Relaxed point defects in Ga3NO3 (Imm2)

Each is one defect in a periodic cell, named by the atoms that it adds and removes. Nearby atoms may have rearranged, and its site needn't be the most stable one. Unless it was free, the lattice is the bulk crystal's, which may come from another functional.

Ga in place of one O atom (Ga37N12O35, charge +3), loosely relaxed in r2SCAN:
84
Lattice="5.8538 0 8.2933 5.8538 0 -8.2933 2.9269 8.8673 4.1467" pbc="T T T"
Ga 7.205 3.005 -6.19
N 5.937 1.489 -6.031
Ga 7.429 0.048 -5.189
O 4.443 0.004 -4.069
Ga 5.671 1.601 -4.076
O 7.185 2.965 -4.131
O 7.237 5.935 -4.081
Ga 8.696 8.865 -3.089
Ga 8.763 2.974 -3.014
Ga 7.431 0.002 -2.215
O 5.821 4.537 -2.161
Ga 10.156 0 -2.119
O 5.827 1.367 -2.138
Ga 7.362 5.903 -2.08
N 8.776 1.389 -2.04
N 8.741 4.543 -1.964
Ga 10.141 5.878 -2.043
N 2.929 1.385 -1.942
N 8.852 7.376 -1.894
Ga 5.819 2.978 -1.05
O 7.471 0.003 -0.116
Ga 8.784 1.496 -0.121
O 1.508 -0.001 0.008
O 10.138 0.002 -0.04
Ga 2.881 1.487 -0.036
Ga 8.748 4.41 -0.042
O 4.309 5.915 0.001
O 7.32 5.882 -0.011
O 10.115 5.907 0.014
O 4.313 0 0.135
O 7.359 2.919 0.07
O 10.166 2.933 0.07
O 4.286 2.952 0.093
Ga 8.616 7.281 0.056
Ga 6.089 0.002 1.005
Ga 11.689 5.899 1.129
Ga 5.822 5.904 1.197
O 2.889 1.432 2.043
O 8.765 1.586 1.98
O 2.907 4.303 2.021
O 8.748 4.332 1.983
O 8.758 7.507 2.003
Ga 7.222 2.948 2.076
Ga 4.459 3.002 2.088
Ga 10.283 2.971 2.068
N 11.702 7.482 2.108
Ga 4.476 8.866 2.084
Ga 7.211 8.866 2.102
N 5.739 1.477 2.189
N 5.854 4.319 2.191
N 11.66 4.331 2.183
N 5.857 7.482 2.205
Ga 8.774 0 3.077
Ga 2.925 5.908 3.093
Ga 8.749 5.893 3.09
Ga 11.711 7.375 4.027
O 7.234 2.948 4.147
O 4.464 2.957 4.14
O 10.239 2.996 4.136
Ga 5.837 4.43 4.114
Ga 11.673 4.466 4.106
Ga 5.811 7.373 4.11
Ga 5.898 1.505 4.177
O 4.443 5.909 4.243
O 7.22 5.908 4.232
O 10.285 5.952 4.217
Ga 8.741 2.965 5.346
O 11.687 7.284 6.125
O 5.87 1.38 6.18
O 5.836 4.556 6.166
Ga 7.383 5.864 6.232
Ga 10.148 5.92 6.223
O 5.83 7.399 6.169
N 8.781 4.548 6.339
N 8.667 7.392 6.335
Ga 7.106 8.853 6.567
Ga 5.851 2.957 7.239
Ga 8.763 4.435 8.26
O 7.394 5.907 8.29
Ga 8.829 7.358 8.326
O 7.37 2.952 8.395
O 7.53 8.864 8.403
O 10.201 8.866 8.36
O 8.797 7.484 10.327

Ga in place of one O atom (Ga37N12O35, charge +5), loosely relaxed in r2SCAN:
84
Lattice="5.8538 0 8.2933 5.8538 0 -8.2933 2.9269 8.8673 4.1467" pbc="T T T"
Ga 5.522 0.002 -7.247
Ga 7.205 3.043 -6.185
N 6.04 1.416 -6.005
O 4.473 0.001 -4.077
Ga 5.664 1.611 -4.106
O 7.175 2.956 -4.149
O 7.245 5.943 -4.063
Ga 8.748 2.963 -3.033
O 5.834 1.349 -2.175
O 5.803 4.516 -2.169
Ga 1.53 0.001 -2.073
Ga 4.262 0.001 -2.071
Ga 10.104 0.001 -2.138
N 8.716 1.379 -2.051
Ga 7.298 5.824 -2.064
Ga 7.359 0 -2.001
N 8.718 4.537 -1.967
Ga 10.132 5.828 -2.039
N 2.907 1.38 -1.947
N 8.978 7.462 -1.854
Ga 5.818 2.966 -1.051
O 7.471 0 -0.06
O 10.037 0 -0.096
Ga 2.943 1.513 -0.059
Ga 8.765 1.541 -0.121
Ga 8.74 4.41 -0.041
O 4.31 5.91 0.01
O 7.304 5.883 -0.031
O 10.102 5.912 -0.002
Ga 8.591 7.259 0.04
O 4.34 0.001 0.055
O 7.352 2.922 0.079
O 10.171 2.924 0.082
O 4.305 2.953 0.1
O 1.501 0.002 0.193
Ga 6.049 0.001 1.007
Ga 11.676 5.906 1.114
Ga 5.81 5.899 1.203
O 2.968 1.406 2.046
O 8.799 1.593 1.99
O 2.917 4.297 2.043
O 8.733 4.349 1.977
O 8.762 7.519 1.971
Ga 7.218 2.943 2.095
Ga 4.479 3.014 2.106
Ga 10.233 3.035 2.08
N 11.644 7.49 2.096
Ga 1.649 0.001 2.227
N 5.747 1.475 2.212
N 5.866 4.327 2.206
N 11.644 4.333 2.179
N 5.833 7.489 2.201
Ga 4.265 0.001 2.519
Ga 8.765 0 3.092
Ga 2.949 5.908 3.117
Ga 8.746 5.9 3.093
Ga 11.694 7.327 4.026
O 10.23 2.987 4.117
Ga 5.843 4.433 4.129
Ga 11.663 4.458 4.103
Ga 5.872 7.355 4.089
O 7.278 0.001 4.223
Ga 5.917 1.524 4.216
O 4.47 2.96 4.161
O 7.237 2.958 4.157
O 7.234 5.914 4.246
O 10.279 5.946 4.225
O 4.637 0 4.311
O 4.469 5.928 4.275
Ga 8.736 2.97 5.35
O 11.728 7.274 6.138
O 5.863 1.375 6.221
O 5.844 4.571 6.189
Ga 10.142 5.927 6.241
O 5.9 7.459 6.188
Ga 7.404 5.857 6.253
N 8.791 4.542 6.353
N 8.676 7.394 6.359
Ga 5.876 2.961 7.263
Ga 8.769 4.436 8.275
O 7.397 5.91 8.308
O 7.396 2.941 8.421
Ga 8.845 7.345 8.363
O 8.79 7.493 10.368

Ga in place of one O atom (Ga37N12O35, charge -1), loosely relaxed in r2SCAN:
84
Lattice="5.8538 0 8.2933 5.8538 0 -8.2933 2.9269 8.8673 4.1467" pbc="T T T"
Ga 7.239 2.99 -6.257
N 5.856 1.58 -6.207
Ga 5.871 1.401 -4.363
O 7.371 3.15 -4.294
O 7.239 5.953 -4.124
Ga 8.727 2.967 -3.007
Ga 8.773 8.859 -3.045
O 5.845 4.755 -2.152
Ga 1.583 0.02 -2.086
Ga 10.125 0.015 -2.1
Ga 5.868 1.59 -2.131
Ga 7.399 5.926 -2.122
Ga 10.154 5.876 -2.108
N 3.047 1.374 -1.982
N 8.639 1.361 -2.006
N 8.768 4.521 -1.978
N 8.786 7.272 -2.045
Ga 5.847 3.324 -0.829
O 10.165 0.03 -0.056
Ga 3.001 1.481 -0.053
Ga 8.704 1.473 -0.071
Ga 8.802 4.436 -0.054
O 10.189 5.861 -0.054
Ga 8.771 7.329 -0.122
O 10.247 8.675 -0.053
O 1.542 0.018 -0.033
O 10.165 2.92 0.011
O 4.33 5.938 0.015
O 7.358 5.864 -0.034
O 7.323 8.697 -0.03
O 7.462 3.04 0.172
O 4.233 3.072 0.188
Ga 11.697 5.891 1.138
Ga 5.856 0.015 1.169
Ga 5.86 5.905 1.177
O 8.786 7.206 1.909
O 2.925 1.582 1.992
O 8.779 1.571 1.984
Ga 10.31 2.96 2.041
O 8.785 4.286 1.975
O 2.917 4.39 1.98
Ga 10.284 8.626 2.003
Ga 7.286 8.651 2.037
Ga 4.449 2.978 2.122
Ga 7.253 2.953 2.109
N 11.69 4.334 2.129
N 5.847 1.591 2.184
N 5.861 4.337 2.195
N 11.743 7.447 2.171
N 5.83 7.457 2.202
Ga 8.798 5.777 3.103
Ga 2.911 5.932 3.064
O 10.186 3.136 4.024
Ga 5.852 1.485 4.099
Ga 5.858 4.417 4.112
Ga 11.701 4.42 4.078
Ga 5.838 7.385 4.121
Ga 11.717 7.403 4.102
O 4.463 0.011 4.199
O 7.243 0.017 4.213
O 4.464 2.949 4.171
O 7.244 2.945 4.178
O 4.459 5.901 4.184
O 7.251 5.88 4.204
O 10.32 5.936 4.19
O 10.347 8.832 4.217
O 7.189 8.82 4.261
Ga 8.823 2.979 5.313
O 5.85 1.369 6.128
O 5.857 4.523 6.129
O 5.858 7.227 6.115
O 11.704 7.332 6.098
Ga 7.411 5.912 6.204
Ga 10.16 5.964 6.195
N 8.791 4.55 6.336
N 8.774 7.311 6.343
Ga 5.852 2.948 7.215
Ga 5.891 8.831 7.163
Ga 11.676 8.859 7.184
O 7.394 2.949 8.315
Ga 8.754 4.479 8.257
O 7.38 5.931 8.287
Ga 8.786 7.393 8.261
O 8.786 7.516 10.276

Ga in place of one O atom (Ga37N12O35, charge -3), loosely relaxed in r2SCAN:
84
Lattice="5.8538 0 8.2933 5.8538 0 -8.2933 2.9269 8.8673 4.1467" pbc="T T T"
Ga 5.853 0.007 -7.036
Ga 7.219 2.955 -6.15
N 5.859 1.558 -5.986
O 7.254 2.997 -4.086
O 7.253 5.917 -4.102
Ga 5.852 1.435 -4.028
Ga 8.807 2.955 -2.978
O 5.831 4.621 -2.169
Ga 1.461 0.011 -2.055
Ga 7.398 5.874 -2.067
Ga 10.169 5.85 -2.079
N 2.756 1.42 -1.958
N 8.956 1.392 -1.978
N 8.79 4.506 -1.957
N 8.791 7.235 -1.992
Ga 5.867 0.885 -1.455
Ga 5.849 3.078 -1.026
O 7.187 8.711 -0.179
O 10.395 8.701 -0.202
Ga 8.797 1.493 -0.059
Ga 8.785 7.35 -0.099
O 1.448 0.009 0.012
Ga 2.899 1.523 -0.041
Ga 8.823 4.436 -0.009
O 7.347 5.821 -0.042
O 10.244 5.8 -0.04
O 4.299 5.951 0
O 10.224 2.923 0.078
O 7.504 3.028 0.126
O 4.199 3.079 0.132
O 3.899 0.022 0.713
O 7.778 0.017 0.654
Ga 5.855 0.076 1.025
Ga 5.854 5.925 1.141
Ga 11.712 5.884 1.17
Ga 10.59 8.837 1.694
Ga 6.977 8.852 1.711
O 8.783 7.153 1.758
O 8.819 4.302 2.022
O 2.893 4.421 2.011
O 8.835 1.726 2.073
O 2.877 1.782 2.075
Ga 10.337 2.931 2.135
Ga 4.459 3.006 2.068
Ga 7.257 2.979 2.06
Ga 13.179 8.859 2.095
N 5.85 1.622 2.151
N 11.704 4.328 2.214
N 5.86 4.366 2.167
N 5.762 7.488 2.192
N 11.799 7.466 2.19
Ga 8.79 5.881 3.028
Ga 2.914 5.945 3.08
O 4.483 0.001 4.128
O 7.226 0.007 4.14
Ga 5.854 1.489 4.055
O 4.471 2.985 4.136
O 7.243 2.983 4.14
Ga 5.864 4.435 4.08
Ga 11.696 4.428 4.136
Ga 5.823 7.406 4.111
Ga 11.731 7.409 4.117
O 10.298 2.993 4.206
O 4.452 5.906 4.177
O 7.249 5.923 4.16
O 10.309 5.933 4.171
O 13.189 8.864 4.155
Ga 8.755 2.981 5.327
O 5.855 1.374 6.084
O 5.866 4.465 6.095
O 5.821 7.059 6.138
O 11.748 7.126 6.148
Ga 7.407 5.914 6.169
Ga 10.151 5.934 6.184
N 8.768 4.555 6.333
N 8.773 7.32 6.253
Ga 6.037 8.845 6.89
Ga 11.541 8.847 6.927
Ga 5.849 2.93 7.205
Ga 8.78 7.424 8.173
Ga 8.735 4.486 8.271
O 7.385 5.935 8.295
O 7.336 2.978 8.375
O 8.783 7.509 10.257

Ga in place of one O atom (Ga37N12O35, charge +2, atomic moments summing to 0.8 μB), loosely relaxed in r2SCAN:
84
Lattice="5.8538 0 8.2933 5.8538 0 -8.2933 2.9269 8.8673 4.1467" pbc="T T T"
Ga 5.792 0.001 -7.258
Ga 7.272 2.97 -6.196
N 5.96 1.47 -6
Ga 7.117 0 -5.022
O 7.195 2.957 -4.117
O 7.26 5.955 -4.086
O 4.4 0.001 -4.043
Ga 5.631 1.627 -4.009
Ga 8.782 2.973 -3.005
O 5.859 4.553 -2.179
Ga 1.53 0.001 -2.074
Ga 7.367 0.001 -2.099
Ga 10.141 0.001 -2.135
O 5.805 1.386 -2.092
Ga 7.388 5.911 -2.088
Ga 4.264 0.001 -2.008
N 2.909 1.387 -1.962
N 8.749 1.378 -2.021
N 8.779 4.567 -1.976
Ga 10.198 5.898 -2.049
N 8.887 7.399 -1.853
Ga 5.857 3.014 -1.047
Ga 2.92 1.519 -0.067
Ga 8.76 1.474 -0.087
Ga 8.791 4.395 -0.059
O 1.524 0.001 0.013
O 7.402 0 -0.033
O 10.14 0.001 -0.041
O 4.331 3.005 0.031
O 4.32 5.914 0.002
O 7.313 5.854 -0.012
O 10.122 5.912 0.03
O 4.291 0.001 0.069
O 7.401 2.948 0.053
O 10.187 2.914 0.061
Ga 8.558 7.241 0.137
Ga 5.921 0.001 1.13
Ga 11.708 5.895 1.142
Ga 5.802 5.899 1.197
O 3.019 1.697 1.893
O 8.82 1.582 1.978
Ga 4.503 2.995 2.034
O 8.785 4.315 1.967
O 2.921 4.357 1.994
Ga 7.245 2.958 2.071
Ga 10.315 2.957 2.058
O 8.731 7.482 2.055
N 11.675 7.49 2.125
N 5.85 1.559 2.176
N 5.868 4.334 2.19
N 11.706 4.301 2.171
N 5.835 7.482 2.185
Ga 3.525 0.001 2.716
Ga 8.761 0.001 3.067
Ga 2.935 5.924 3.065
Ga 8.783 5.854 3.1
Ga 5.907 1.5 4.115
O 4.462 2.95 4.142
O 7.247 2.955 4.149
O 10.24 3.015 4.135
Ga 5.834 4.416 4.111
Ga 11.718 4.474 4.088
Ga 5.847 7.349 4.08
Ga 11.687 7.394 4.059
O 4.612 0.001 4.215
O 7.273 0.001 4.205
O 4.438 5.908 4.218
O 7.258 5.864 4.178
O 10.328 5.92 4.2
Ga 8.729 2.969 5.344
O 5.945 7.171 6.04
O 5.853 1.367 6.15
O 5.848 4.512 6.142
O 11.746 7.286 6.125
Ga 7.429 5.873 6.182
Ga 10.171 5.911 6.218
N 8.795 4.535 6.336
N 8.777 7.31 6.323
Ga 5.863 2.944 7.212
Ga 8.762 4.452 8.257
O 7.389 5.918 8.289
Ga 8.834 7.368 8.262
O 7.365 2.961 8.365
O 8.78 7.502 10.296

Ga in place of one O atom (Ga37N12O35, charge +4, atomic moments summing to 0.6 μB), loosely relaxed in r2SCAN:
84
Lattice="5.8538 0 8.2933 5.8538 0 -8.2933 2.9269 8.8673 4.1467" pbc="T T T"
Ga 5.719 0 -7.296
Ga 7.214 3.017 -6.191
N 5.989 1.45 -6.029
Ga 7.425 0.001 -5.494
O 4.464 0.001 -4.076
Ga 5.675 1.601 -4.082
O 7.18 2.952 -4.139
O 7.246 5.938 -4.07
Ga 8.759 2.968 -3.023
O 5.817 4.523 -2.162
Ga 1.54 0.001 -2.067
Ga 4.27 0.001 -2.055
Ga 7.393 0.001 -2.073
Ga 10.139 0.001 -2.132
O 5.834 1.354 -2.146
Ga 7.333 5.869 -2.067
N 8.751 1.383 -2.04
N 8.731 4.541 -1.964
Ga 10.14 5.852 -2.044
N 2.923 1.385 -1.948
N 8.913 7.417 -1.883
Ga 5.818 2.971 -1.045
O 7.481 0.001 -0.076
O 10.106 0 -0.061
Ga 8.786 1.514 -0.111
O 1.504 0.001 0.019
Ga 2.894 1.491 -0.044
Ga 8.744 4.411 -0.039
O 4.309 5.913 0.001
O 7.314 5.882 -0.021
O 10.107 5.917 0.008
O 4.32 0.001 0.107
O 4.29 2.949 0.097
O 7.36 2.919 0.076
O 10.173 2.931 0.078
Ga 8.602 7.267 0.064
Ga 6.072 0 1.006
Ga 11.686 5.9 1.123
Ga 5.815 5.903 1.197
O 2.899 1.413 2.038
O 8.783 1.592 1.987
O 2.912 4.301 2.026
O 8.743 4.345 1.984
O 8.761 7.515 2
Ga 7.222 2.948 2.085
Ga 4.469 3.012 2.091
Ga 10.258 3.001 2.079
N 11.678 7.486 2.106
N 5.738 1.478 2.196
N 5.861 4.325 2.195
N 11.658 4.327 2.183
N 5.849 7.483 2.199
Ga 4.213 0 2.451
Ga 8.775 0.001 3.082
Ga 2.935 5.906 3.096
Ga 8.745 5.898 3.102
Ga 11.712 7.354 4.036
O 4.465 2.96 4.146
O 7.236 2.955 4.148
O 10.242 2.987 4.125
Ga 5.839 4.434 4.116
Ga 11.672 4.458 4.109
Ga 5.821 7.377 4.102
O 7.274 0.001 4.211
Ga 5.905 1.514 4.192
O 7.217 5.919 4.244
O 10.286 5.95 4.222
O 4.609 0.001 4.272
O 4.45 5.919 4.255
Ga 8.742 2.965 5.344
O 11.709 7.277 6.133
O 5.862 1.384 6.191
O 5.839 4.568 6.173
Ga 7.396 5.855 6.238
Ga 10.15 5.92 6.232
O 5.823 7.457 6.185
N 8.789 4.544 6.341
N 8.663 7.391 6.343
Ga 5.861 2.963 7.243
Ga 8.766 4.433 8.263
O 7.392 5.908 8.292
Ga 8.832 7.354 8.338
O 7.377 2.949 8.401
O 8.789 7.485 10.337

Ga in place of one O atom (Ga37N12O35, charge -2, atomic moments summing to 0.8 μB), loosely relaxed in r2SCAN:
84
Lattice="5.8538 0 8.2933 5.8538 0 -8.2933 2.9269 8.8673 4.1467" pbc="T T T"
Ga 7.228 2.978 -6.207
N 5.854 1.565 -6.081
Ga 5.929 1.449 -4.188
O 7.31 3.082 -4.196
O 7.229 5.942 -4.104
Ga 8.767 2.953 -2.985
Ga 8.76 8.86 -2.947
O 5.839 4.709 -2.149
Ga 10.159 5.849 -2.089
Ga 7.393 5.911 -2.094
Ga 1.497 0.013 -2.037
N 8.835 1.364 -1.996
N 8.766 4.506 -1.962
N 8.781 7.245 -2.005
N 2.829 1.394 -1.948
Ga 5.837 1.271 -1.833
Ga 5.861 3.26 -0.886
O 10.364 8.666 -0.193
Ga 8.735 1.463 -0.066
O 10.222 5.813 -0.051
Ga 8.787 7.327 -0.101
O 7.275 8.681 -0.055
O 10.183 0.002 0.003
Ga 2.959 1.504 -0.04
Ga 8.823 4.423 -0.027
O 7.35 5.839 -0.024
O 4.322 5.949 0.02
O 10.19 2.908 0.055
O 7.486 3.032 0.166
O 4.228 3.09 0.172
O 4.066 0.001 0.534
Ga 5.866 0.032 1.186
Ga 5.855 5.906 1.174
Ga 11.709 5.873 1.152
Ga 10.5 8.728 1.732
O 8.86 7.19 1.819
Ga 7.109 8.73 1.891
O 8.789 1.584 2.012
O 2.893 1.708 2.038
O 8.805 4.272 2.017
O 2.904 4.412 2.012
Ga 10.316 2.925 2.098
Ga 4.452 2.999 2.113
Ga 7.257 2.961 2.105
Ga 13.135 8.864 2.086
N 5.853 1.612 2.188
N 5.864 4.348 2.195
N 11.686 4.325 2.174
N 11.793 7.444 2.171
N 5.782 7.457 2.227
Ga 8.807 5.838 3.053
Ga 2.908 5.936 3.094
Ga 5.852 1.488 4.098
O 10.252 3.049 4.126
Ga 5.869 4.424 4.106
Ga 11.689 4.434 4.102
Ga 5.833 7.391 4.14
Ga 11.682 7.419 4.101
O 7.236 0.005 4.206
O 4.467 2.966 4.161
O 7.251 2.957 4.164
O 4.454 5.894 4.193
O 7.268 5.9 4.181
O 10.314 5.931 4.189
O 4.417 8.862 4.175
O 10.396 8.866 4.324
Ga 8.786 2.967 5.337
O 5.838 1.366 6.122
O 5.867 4.479 6.116
O 5.84 7.105 6.13
O 11.696 7.286 6.108
Ga 7.417 5.895 6.19
Ga 10.155 5.951 6.201
N 8.793 4.543 6.346
N 8.775 7.299 6.325
Ga 6.012 8.832 6.977
Ga 5.853 2.932 7.225
Ga 11.643 8.845 7.151
Ga 8.787 7.401 8.237
Ga 8.744 4.481 8.276
O 7.388 5.926 8.297
O 7.415 8.865 8.305
O 7.366 2.97 8.36
O 8.785 7.512 10.287

Ga in place of one N atom (Ga37N11O36, charge +2), loosely relaxed in r2SCAN:
84
Lattice="5.8538 0 8.2933 5.8538 0 -8.2933 2.9269 8.8673 4.1467" pbc="T T T"
Ga 7.439 3.212 -5.931
O 4.501 0.07 -4.187
O 7.211 0.066 -4.178
Ga 5.854 1.558 -4.235
O 7.257 5.913 -4.111
O 7.267 3.038 -4.043
Ga 8.778 8.486 -3.297
Ga 8.853 2.947 -2.946
O 5.852 1.403 -2.191
Ga 4.315 0.043 -2.131
Ga 7.385 0.045 -2.124
O 5.848 4.564 -2.117
Ga 7.399 5.879 -2.072
Ga 10.192 5.885 -2.095
N 2.906 1.382 -1.976
N 8.801 1.375 -1.973
N 8.825 4.506 -1.953
N 8.791 7.219 -1.996
Ga 5.852 2.948 -1.07
Ga 2.915 1.429 -0.056
Ga 8.793 1.44 -0.057
Ga 8.776 4.463 -0.055
Ga 8.787 7.403 -0.085
O 4.331 0.003 -0.013
O 7.372 0.016 -0.009
O 4.286 2.94 0.046
O 7.419 2.95 0.047
O 4.309 5.909 -0.005
O 7.407 5.92 -0.026
O 10.174 5.896 -0.008
O 10.299 2.876 0.12
Ga 5.869 5.901 1.117
Ga 11.696 5.919 1.133
Ga 11.708 1.772 1.292
O 8.781 7.554 1.937
O 2.837 1.623 1.995
O 8.878 1.641 1.991
Ga 4.512 2.939 2.026
Ga 7.199 2.947 2.029
O 2.98 4.389 1.986
O 8.727 4.429 1.981
Ga 4.512 8.829 1.997
Ga 13.053 8.826 2.003
N 5.854 4.33 2.133
N 5.92 7.478 2.09
N 11.638 7.483 2.109
N 5.857 1.559 2.155
N 11.707 4.357 2.234
Ga 10.111 3.24 2.352
Ga 2.958 5.967 3.071
Ga 8.752 6.031 3.061
Ga 5.86 4.422 4.048
Ga 5.927 7.356 4.019
Ga 11.629 7.373 4.04
O 4.556 8.712 4.033
O 13.002 8.721 4.037
Ga 5.86 1.468 4.071
O 4.463 2.95 4.114
O 7.254 2.955 4.112
O 10.29 3.036 4.239
Ga 11.705 4.489 4.198
O 4.482 5.904 4.17
O 7.254 5.905 4.181
O 10.281 5.915 4.193
Ga 8.777 8.853 5.298
Ga 8.712 2.966 5.355
O 5.854 1.347 6.078
O 5.865 4.534 6.079
O 5.857 7.263 6.119
O 11.705 7.272 6.11
Ga 7.393 5.922 6.203
Ga 10.146 5.921 6.233
N 8.745 4.53 6.349
N 8.771 7.285 6.308
Ga 5.861 2.948 7.076
Ga 5.847 8.844 7.183
Ga 11.717 8.852 7.177
Ga 8.784 4.453 8.246
Ga 8.778 7.382 8.221
O 7.383 5.887 8.305
O 7.379 8.861 8.303
O 10.185 8.863 8.299
O 7.268 2.863 8.414
O 8.781 7.507 10.252

Ga in place of one N atom (Ga37N11O36, charge +4), relaxed in r2SCAN:
84
Lattice="5.8538 0 8.2933 5.8538 0 -8.2933 2.9269 8.8673 4.1467" pbc="T T T"
Ga 5.857 0.599 -6.565
Ga 7.256 2.966 -6.238
O 7.236 2.954 -4.177
O 4.512 0.082 -4.128
O 7.215 0.072 -4.111
O 7.38 6.01 -4.149
Ga 5.865 1.57 -3.998
Ga 8.789 7.603 -3.967
Ga 8.803 3.009 -2.959
O 5.873 4.569 -2.179
Ga 1.583 0.045 -2.133
Ga 10.131 0.059 -2.13
O 5.866 1.409 -2.086
Ga 4.316 0.021 -2.048
Ga 7.407 0.04 -2.042
N 2.941 1.399 -1.968
N 8.774 4.626 -1.964
Ga 10.212 5.924 -2.006
Ga 7.359 5.955 -2.008
N 8.785 7.473 -2.024
N 8.783 1.433 -1.938
Ga 5.862 3.005 -1.033
Ga 2.936 1.488 -0.055
O 4.306 0.028 0.031
O 7.419 0.054 0.039
Ga 8.781 1.533 -0.023
O 4.32 2.957 0.047
Ga 8.76 4.491 -0.043
O 4.294 5.929 0.028
O 7.393 6 0.004
O 10.166 5.979 0.018
Ga 8.786 7.432 -0.009
O 1.441 0.016 0.086
O 10.293 0.033 0.102
O 7.401 3.02 0.081
O 10.187 2.992 0.104
Ga 5.857 0.021 1.177
Ga 11.725 5.94 1.174
Ga 5.839 5.952 1.183
O 2.918 4.184 1.89
O 2.854 1.561 1.985
O 8.881 1.628 2.001
Ga 4.493 2.927 2.05
O 8.744 4.406 2.001
O 8.787 7.561 2.011
Ga 7.197 3.012 2.072
Ga 10.197 3.139 2.115
N 5.871 1.591 2.183
N 11.722 4.299 2.189
N 5.798 4.38 2.204
N 5.856 7.527 2.193
N 11.717 7.523 2.198
Ga 2.977 5.685 2.849
Ga 8.781 0.02 3.072
Ga 8.763 5.984 3.095
Ga 5.857 1.496 4.095
O 10.346 2.938 4.104
O 7.259 2.961 4.135
Ga 5.878 4.408 4.12
Ga 11.724 4.463 4.117
Ga 5.924 7.418 4.105
Ga 11.64 7.44 4.111
O 4.447 2.983 4.15
O 7.223 5.924 4.2
O 10.34 5.919 4.178
O 4.319 6.049 4.174
Ga 8.772 2.958 5.305
O 5.851 1.352 6.116
O 5.838 4.545 6.125
O 5.841 7.265 6.136
O 11.722 7.293 6.125
Ga 7.406 5.913 6.201
Ga 10.152 5.924 6.2
N 8.785 4.538 6.29
N 8.778 7.293 6.288
Ga 5.837 2.939 7.21
Ga 5.861 8.854 7.22
Ga 8.787 4.415 8.181
Ga 8.787 7.39 8.193
O 7.415 5.914 8.334
O 7.399 8.851 8.343
O 10.168 8.856 8.336
O 7.35 2.917 8.355
O 8.79 7.485 10.468

Ga in place of one N atom (Ga37N11O36, charge -2), loosely relaxed in r2SCAN:
84
Lattice="5.8538 0 8.2933 5.8538 0 -8.2933 2.9269 8.8673 4.1467" pbc="T T T"
Ga 5.951 1.447 -6.176
Ga 7.237 3.26 -6.195
O 7.261 5.969 -4.085
Ga 5.839 1.68 -3.98
O 7.261 3.189 -4
Ga 8.786 8.542 -3.216
Ga 8.804 2.95 -2.96
Ga 10.139 0.01 -2.122
O 5.852 1.396 -2.08
O 5.839 4.602 -2.093
Ga 7.4 5.846 -2.067
Ga 10.175 5.828 -2.086
N 2.939 1.357 -1.977
N 8.768 1.384 -1.967
N 8.791 4.492 -1.962
N 8.786 7.146 -2.011
Ga 5.864 2.998 -1.041
Ga 8.782 4.442 -0.061
Ga 8.79 7.442 -0.122
O 7.37 0.005 -0.025
Ga 2.887 1.447 -0.047
Ga 8.82 1.474 -0.036
O 4.315 2.975 0.028
O 10.15 2.993 -0.027
O 4.316 5.922 -0.001
O 7.404 5.875 0.002
O 10.162 5.894 -0.019
O 7.396 2.967 0.053
O 7.29 8.701 0.094
O 10.29 8.679 0.098
Ga 5.851 0.005 1.143
Ga 5.871 5.871 1.139
Ga 11.678 6.021 1.11
O 3.124 1.46 1.888
O 8.665 1.516 1.944
Ga 4.485 2.891 2.038
O 2.954 4.375 1.965
O 8.766 4.352 2
O 8.787 7.501 1.984
Ga 4.507 8.821 2.013
Ga 7.24 2.91 2.056
Ga 10.322 3.165 2.128
Ga 7.225 8.809 2.055
Ga 10.335 8.862 2.056
N 5.874 1.557 2.171
N 5.853 4.292 2.153
N 11.677 4.569 2.237
N 5.863 7.42 2.152
N 11.708 7.514 2.173
Ga 2.927 5.929 3.068
Ga 8.782 5.944 3.065
O 4.507 8.732 4.013
O 13.063 8.797 4.043
Ga 5.854 1.457 4.085
O 4.458 2.928 4.133
Ga 5.849 4.389 4.071
Ga 5.888 7.337 4.06
Ga 11.679 7.405 4.074
O 7.275 8.813 4.094
O 7.239 2.937 4.164
Ga 11.692 4.525 4.152
O 4.462 5.859 4.172
O 7.251 5.873 4.177
O 10.285 5.988 4.219
O 10.271 3.169 4.294
Ga 8.742 2.976 5.37
O 5.853 1.345 6.114
O 5.855 4.516 6.098
O 5.851 7.226 6.085
O 11.704 7.272 6.113
Ga 7.39 5.92 6.2
Ga 10.15 5.962 6.217
N 8.777 4.582 6.31
N 8.758 7.312 6.319
Ga 5.849 2.928 7.207
Ga 5.825 8.846 7.161
Ga 11.722 8.856 7.191
O 7.432 3.013 8.209
Ga 8.797 4.449 8.204
Ga 8.76 7.391 8.236
O 7.375 5.93 8.276
O 10.163 8.85 8.333
O 7.387 8.862 8.327
O 8.777 7.484 10.259
